Relaxed crystal structures

CsRbNaFeF6 (F-43m), relaxed in r2SCAN+U:
{"group": "F-43m", "cell": {"a": 8.592}, "sites": [["Rb", "4c", 0.25, 0.25, 0.25], ["Cs", "4d", 0.75, 0.75, 0.75], ["Na", "4a", 0, 0, 0], ["Fe", "4b", 0.5, 0.5, 0.5], ["F", "24f", 0.2723, 0, 0]]}

RbKNaFeF6 (F-43m), relaxed in r2SCAN+U:
{"group": "F-43m", "cell": {"a": 8.372}, "sites": [["Rb", "4c", 0.25, 0.25, 0.25], ["K", "4d", 0.75, 0.75, 0.75], ["Na", "4a", 0, 0, 0], ["Fe", "4b", 0.5, 0.5, 0.5], ["F", "24f", 0.268, 0, 0]]}

Rb3Li3Fe2F12 (Ia-3d), relaxed in r2SCAN+U:
{"group": "Ia-3d", "cell": {"a": 13.258}, "sites": [["Rb", "24c", 0.125, 0, 0.25], ["Li", "24d", 0.375, 0, 0.25], ["Fe", "16a", 0, 0, 0], ["F", "96h", -0.0379, 0.0397, 0.1373]]}

Rb2CuFeF6 (Fm-3m), relaxed in r2SCAN+U:
{"group": "Fm-3m", "cell": {"a": 8.328}, "sites": [["Rb", "8c", 0.25, 0.25, 0.25], ["Cu", "4a", 0, 0, 0], ["Fe", "4b", 0.5, 0.5, 0.5], ["F", "24e", 0.2628, 0, 0]]}

Rb2CuGaF6 (Fm-3m), no spin, relaxed in r2SCAN+U:
{"group": "Fm-3m", "cell": {"a": 8.318}, "sites": [["Rb", "8c", 0.25, 0.25, 0.25], ["Cu", "4a", 0, 0, 0], ["Ga", "4b", 0.5, 0.5, 0.5], ["F", "24e", 0.2703, 0, 0]]}

Rb2CuScF6 (Fm-3m), no spin, relaxed in r2SCAN+U:
{"group": "Fm-3m", "cell": {"a": 8.502}, "sites": [["Rb", "8c", 0.25, 0.25, 0.25], ["Cu", "4a", 0, 0, 0], ["Sc", "4b", 0.5, 0.5, 0.5], ["F", "24e", 0.2625, 0, 0]]}
